Relaxed point defects in AgCd2AlTe4 (I-42m)

Each is one defect in a periodic cell, named by the atoms that it adds and removes. Nearby atoms may have rearranged, and its site needn't be the most stable one. Unless it was free, the lattice is the bulk crystal's, which may come from another functional.

One interstitial Mn atom (Ag6Al6Cd12MnTe24, charge +3, atomic moments summing to 3.9 μB), relaxed in r2SCAN+rVV10:
49
Lattice="3.2152 -9.6457 -6.2629 3.2152 9.6457 -6.2629 9.6457 -3.2152 6.2629" pbc="T T T"
Cd 6.579 -3.124 -9.278
Te 11.258 -1.452 -7.756
Te 7.957 1.569 -7.762
Te 8.012 -4.899 -7.692
Te 4.842 -1.556 -7.737
Te 4.851 4.88 -7.694
Al 6.439 -6.441 -6.262
Ag 9.64 -3.127 -6.285
Al 6.402 0.034 -6.335
Ag 9.647 3.186 -6.287
Ag 3.22 -3.238 -6.242
Te 4.801 1.52 -4.863
Te 8.004 -7.993 -4.842
Te 4.902 -4.893 -4.801
Te 11.262 -4.838 -4.818
Te 7.882 -1.547 -4.841
Te 14.42 -1.448 -4.831
Te 11.348 1.583 -4.806
Te 7.98 4.874 -4.834
Te 4.859 7.99 -4.833
Cd 13.023 -3.284 -3.308
Cd 9.629 -0.014 -3.344
Cd 6.254 3.294 -3.311
Cd 6.385 -9.59 -3.205
Cd 9.606 -6.422 -3.174
Cd 3.211 -6.367 -3.122
Cd 6.388 -3.206 -3.127
Cd 3.247 -0.035 -3.123
Cd 9.457 6.367 -3.017
Te 11.144 -1.734 -1.553
Te 8.129 1.739 -1.56
Te 11.162 -8.036 -1.474
Te 8.064 -4.773 -1.494
Te 1.706 1.656 -1.471
Te 11.214 4.823 -1.482
Te 4.78 -1.654 -1.422
Ag 12.852 -12.792 0.004
Al 9.633 -9.605 -0.049
Al 9.65 -3.334 -0.019
Al 3.203 -3.208 -0.011
Ag 6.542 0.003 -0.007
Mn 9.632 0 -0.024
Ag 12.732 0.018 -0.02
Al 9.63 3.343 -0.033
Te 11.21 -4.78 1.487
Te 8.143 -1.74 1.524
Te 11.131 1.759 1.513
Cd 9.664 -6.428 3.15
Cd 9.639 0.011 3.287

One interstitial Mn atom (Ag6Al6Cd12MnTe24, charge +1, atomic moments summing to 3.8 μB), loosely relaxed in r2SCAN+rVV10:
49
Lattice="3.2152 -9.6457 -6.2629 3.2152 9.6457 -6.2629 9.6457 -3.2152 6.2629" pbc="T T T"
Ag 6.426 0.04 -12.463
Cd 6.385 -3.221 -9.393
Cd 9.608 -0.033 -9.374
Cd 6.381 3.2 -9.383
Te 7.931 -4.898 -7.742
Te 4.855 -1.557 -7.742
Te 11.29 -1.555 -7.716
Te 7.944 1.533 -7.743
Te 4.875 4.911 -7.728
Ag 9.569 -3.214 -6.29
Al 6.4 -0.005 -6.289
Al 12.83 -0.005 -6.267
Ag 9.592 3.197 -6.256
Al 6.425 -6.404 -6.229
Te 4.859 -4.904 -4.763
Te 11.252 -4.898 -4.813
Te 7.899 -1.565 -4.818
Te 14.345 -1.542 -4.783
Te 4.848 1.52 -4.834
Te 11.294 1.536 -4.81
Te 7.933 4.895 -4.803
Te 4.855 7.956 -4.783
Te 7.963 -7.953 -4.744
Cd 9.638 -0.084 -3.212
Cd 6.322 3.238 -3.195
Cd 6.366 -3.192 -3.113
Cd 12.831 -3.246 -3.126
Cd 3.22 -0.014 -3.136
Cd 9.535 -6.358 -3.019
Te 8.114 1.709 -1.616
Te 11.262 4.873 -1.578
Te 11.167 -8.096 -1.483
Te 11.16 -1.684 -1.495
Te 8.029 -4.696 -1.401
Te 4.761 -1.627 -1.42
Te 1.718 1.641 -1.411
Al 9.745 3.357 -0.187
Ag 12.846 -0.023 -0.054
Ag 12.854 -6.442 0.01
Al 3.198 -3.191 0.002
Al 9.645 -3.187 0.009
Ag 6.457 0.093 0.023
Mn 8.345 1.934 1.207
Te 11.158 1.644 1.441
Te 11.177 -4.74 1.459
Te 8.115 -1.612 1.478
Cd 9.665 -6.464 3.082
Cd 6.359 -3.156 3.072
Cd 9.699 -0.062 3.246

One interstitial Mn atom (Ag6Al6Cd12MnTe24, charge -1, atomic moments summing to 3.7 μB), loosely relaxed in r2SCAN+rVV10:
49
Lattice="3.2152 -9.6457 -6.2629 3.2152 9.6457 -6.2629 9.6457 -3.2152 6.2629" pbc="T T T"
Cd 6.452 -3.262 -9.449
Cd 6.314 3.275 -9.399
Cd 9.494 -0.018 -9.281
Te 7.883 -5.074 -7.819
Te 4.961 -1.522 -7.818
Te 7.91 1.684 -7.691
Te 4.868 5.022 -7.749
Te 10.686 -1.461 -7.166
Al 6.426 -6.584 -6.253
Al 6.425 0.031 -6.29
Ag 3.44 -3.208 -6.219
Al 12.71 0.04 -6.2
Al 6.458 6.445 -6.218
Ag 9.223 -3.582 -5.989
Te 11.368 -4.938 -4.879
Te 14.458 -1.471 -4.939
Te 4.957 -4.991 -4.771
Te 4.894 1.566 -4.828
Te 4.865 7.999 -4.815
Te 8.023 -8.139 -4.742
Te 7.813 -1.531 -4.699
Te 11.35 1.705 -4.707
Te 8.05 5.039 -4.706
Cd 13.009 -3.238 -3.35
Cd 9.754 -6.477 -3.184
Cd 3.266 -0.024 -3.163
Cd 9.663 0.021 -3.222
Cd 6.547 3.209 -3.218
Cd 6.385 -3.282 -3.034
Mn 9.337 -9.677 -2.443
Te 11.358 -1.681 -1.729
Te 10.985 4.916 -1.606
Te 11.392 -8.081 -1.541
Te 8.228 -4.802 -1.533
Te 1.664 1.619 -1.533
Te 8.092 1.615 -1.485
Te 4.772 -1.663 -1.417
Al 9.914 -3.233 -0.215
Ag 12.899 -0.026 -0.122
Al 9.685 3.206 -0.13
Ag 6.445 -6.312 0.036
Ag 6.59 -0.156 0.102
Te 8.373 -1.881 1.311
Te 11.245 1.682 1.337
Te 11.317 -4.801 1.38
Cd 9.694 -0.05 2.945
Cd 9.631 -6.192 3.175
Cd 6.233 -2.626 3.215
Ag 9.612 -3.299 6.13

One interstitial Mn atom (Ag6Al6Cd12MnTe24, charge -3, atomic moments summing to 3.8 μB), loosely relaxed in r2SCAN+rVV10:
49
Lattice="3.2152 -9.6457 -6.2629 3.2152 9.6457 -6.2629 9.6457 -3.2152 6.2629" pbc="T T T"
Cd 6.413 -3.033 -9.601
Te 7.932 -4.744 -7.945
Te 4.942 4.891 -7.841
Te 4.927 -1.531 -7.724
Te 8.297 1.259 -7.722
Te 11.495 -1.769 -6.68
Al 6.262 -6.204 -6.522
Al 6.511 0.027 -6.278
Al 6.363 6.444 -6.313
Ag 3.256 -3.09 -6.162
Ag 9.352 -3.487 -5.945
Al 12.895 0.034 -5.524
Te 7.996 4.878 -4.959
Te 7.604 -7.659 -4.937
Te 4.895 8.133 -4.95
Te 4.858 -4.803 -4.779
Te 4.926 1.571 -4.833
Te 11.278 -5.088 -4.663
Te 7.851 -1.537 -4.645
Te 14.697 -1.554 -4.461
Te 11.198 1.691 -4.422
Cd 10.364 -7.768 -4.075
Cd 7.074 -10.077 -3.385
Cd 12.877 -3.275 -3.224
Cd 3.123 0.145 -3.152
Cd 6.5 3.264 -3.184
Cd 9.529 -0.006 -2.976
Cd 3.599 -6.508 -2.89
Cd 6.468 -3.344 -2.933
Cd 12.794 3.441 -2.918
Mn 9.512 -9.91 -2.249
Te 8.352 -5.073 -1.842
Te 1.456 1.973 -1.769
Te 10.971 5.107 -1.65
Te 11.221 -1.763 -1.553
Te 4.678 -1.633 -1.524
Te 8.03 1.76 -1.37
Te 10.932 -8.072 -0.915
Al 9.648 -3.476 -0.265
Ag 6.625 -6.425 -0.14
Ag 12.889 -0.017 -0.117
Al 9.703 3.431 -0.112
Ag 6.17 0.062 0.168
Te 8.213 -1.833 1.049
Te 11.258 1.794 1.261
Te 11.159 -4.726 1.502
Cd 5.921 -2.56 2.674
Cd 9.285 0.233 2.762
Ag 9.604 -3.029 6.073

One interstitial Mn atom (Ag6Al6Cd12MnTe24, charge -2, atomic moments summing to 3 μB), loosely relaxed in r2SCAN+rVV10:
49
Lattice="3.2152 -9.6457 -6.2629 3.2152 9.6457 -6.2629 9.6457 -3.2152 6.2629" pbc="T T T"
Cd 6.362 -3.07 -9.573
Te 7.838 -4.916 -8.023
Te 4.843 -1.52 -7.8
Te 8.254 1.293 -7.77
Te 4.975 4.948 -7.828
Te 11.103 -1.698 -6.505
Al 6.385 -6.385 -6.426
Al 6.472 -0.008 -6.366
Ag 9.691 3.152 -6.272
Al 6.407 6.436 -6.252
Ag 9.179 -3.662 -6.055
Al 12.858 0.011 -5.742
Te 7.844 -7.895 -4.932
Te 4.923 1.552 -4.922
Te 4.906 8.079 -4.87
Te 11.313 -5.028 -4.814
Te 4.887 -4.898 -4.84
Te 8.036 4.943 -4.84
Te 7.8 -1.578 -4.731
Te 14.699 -1.471 -4.608
Te 11.397 1.788 -4.505
Cd 12.886 -3.191 -3.374
Cd 9.634 0.001 -3.264
Cd 6.495 3.215 -3.259
Cd 7.014 -10.171 -3.226
Cd 9.615 -6.568 -3.218
Cd 3.268 0.013 -3.22
Cd 6.347 -3.275 -3.05
Cd 3.533 -6.483 -2.908
Mn 9.328 -9.916 -1.887
Te 11.234 -1.695 -1.661
Te 11.276 -8.187 -1.643
Te 1.643 1.707 -1.645
Te 10.939 5.07 -1.598
Te 8.156 -4.817 -1.532
Te 8.091 1.677 -1.543
Te 4.735 -1.64 -1.446
Ag 12.914 -0.019 -0.2
Al 9.661 3.296 -0.179
Al 9.739 -3.215 -0.143
Ag 12.851 -6.464 -0.037
Ag 6.447 0.045 0.051
Te 11.274 1.757 1.207
Te 8.205 -1.749 1.307
Te 11.215 -4.759 1.41
Cd 9.72 0.058 2.824
Cd 5.907 -2.563 3.015
Cd 9.642 -6.105 3.368
Ag 9.609 -3.163 6.127

One interstitial Mn atom (Ag6Al6Cd12MnTe24, atomic moments summing to 4.3 μB), relaxed in r2SCAN+rVV10:
49
Lattice="3.2152 -9.6457 -6.2629 3.2152 9.6457 -6.2629 9.6457 -3.2152 6.2629" pbc="T T T"
Cd 6.537 -3.16 -9.378
Te 4.887 -1.558 -7.757
Te 7.974 1.528 -7.756
Te 4.93 4.924 -7.783
Te 8.001 -4.897 -7.723
Te 11.357 -1.507 -7.724
Ag 3.313 3.151 -6.397
Al 6.412 -6.419 -6.308
Ag 9.636 -3.143 -6.307
Al 6.423 -0.013 -6.299
Al 12.86 0.041 -6.211
Ag 9.581 3.182 -6.21
Te 8.014 -7.909 -4.821
Te 4.866 -4.902 -4.838
Te 11.261 -4.803 -4.786
Te 7.928 -1.557 -4.825
Te 14.385 -1.539 -4.784
Te 4.863 1.486 -4.838
Te 11.291 1.548 -4.755
Te 7.932 4.911 -4.778
Te 4.932 8.049 -4.812
Cd 3.224 -6.439 -3.153
Cd 6.359 -3.197 -3.184
Cd 9.621 -0.054 -3.172
Cd 3.126 0.03 -3.163
Cd 6.353 3.196 -3.197
Cd 6.504 -9.621 -3.133
Cd 12.853 -3.203 -3.109
Cd 12.805 3.242 -3.084
Cd 9.64 6.389 -3.09
Cd 9.541 -6.24 -3
Te 8.08 1.67 -1.571
Te 11.12 -8.079 -1.488
Te 4.688 -1.663 -1.526
Te 11.142 -1.688 -1.466
Te 1.611 1.73 -1.512
Te 7.963 -4.679 -1.393
Te 11.124 4.715 -1.386
Ag 6.402 -0.1 -0.068
Ag 12.825 -6.433 -0.036
Al 3.205 -3.194 0.004
Al 9.619 -3.21 0.024
Al 9.664 3.102 0.136
Mn 7.849 1.828 1.335
Te 11.467 1.653 1.432
Te 11.14 -4.781 1.46
Te 8.097 -1.689 1.512
Cd 9.689 0.151 3.026
Ag 9.623 -3.199 6.238

One interstitial Mn atom (Ag6Al6Cd12MnTe24, charge +2, atomic moments summing to 4.5 μB), relaxed in r2SCAN+rVV10:
49
Lattice="3.2152 -9.6457 -6.2629 3.2152 9.6457 -6.2629 9.6457 -3.2152 6.2629" pbc="T T T"
Cd 6.598 -3.13 -9.259
Te 7.962 1.541 -7.75
Te 8.019 -4.927 -7.688
Te 4.861 -1.571 -7.716
Te 11.281 -1.466 -7.732
Te 4.871 4.883 -7.686
Ag 3.218 -9.596 -6.263
Ag 9.635 -3.145 -6.281
Al 6.415 0.02 -6.304
Ag 9.655 3.17 -6.29
Al 6.429 6.437 -6.254
Al 6.452 -6.454 -6.226
Ag 3.231 -3.264 -6.228
Te 4.805 1.517 -4.866
Te 8.021 -8.009 -4.821
Te 4.92 -4.911 -4.776
Te 11.27 -4.845 -4.796
Te 7.891 -1.556 -4.818
Te 14.44 -1.472 -4.808
Te 11.351 1.568 -4.795
Te 7.992 4.869 -4.829
Te 4.876 7.982 -4.819
Cd 13.039 -3.297 -3.284
Cd 9.633 -0.018 -3.317
Cd 6.263 3.285 -3.31
Cd 6.405 -9.608 -3.177
Cd 3.221 -6.385 -3.097
Cd 9.626 -6.442 -3.145
Cd 6.405 -3.225 -3.101
Cd 3.261 -0.035 -3.107
Cd 12.887 3.202 -3.107
Cd 9.466 6.36 -3.002
Te 11.167 -8.07 -1.452
Te 8.094 -4.781 -1.477
Te 11.146 -1.75 -1.541
Te 1.734 1.652 -1.457
Te 8.141 1.742 -1.544
Te 11.221 4.8 -1.48
Te 4.79 -1.67 -1.419
Al 9.646 -9.628 -0.001
Al 9.667 -3.345 0.013
Ag 6.556 -0.014 -0.002
Mn 9.645 -0.001 -0.009
Ag 12.73 0.022 -0.026
Al 9.635 3.346 -0.01
Te 11.23 -4.792 1.503
Te 8.16 -1.752 1.539
Te 11.136 1.76 1.528
Cd 9.654 -0.002 3.311
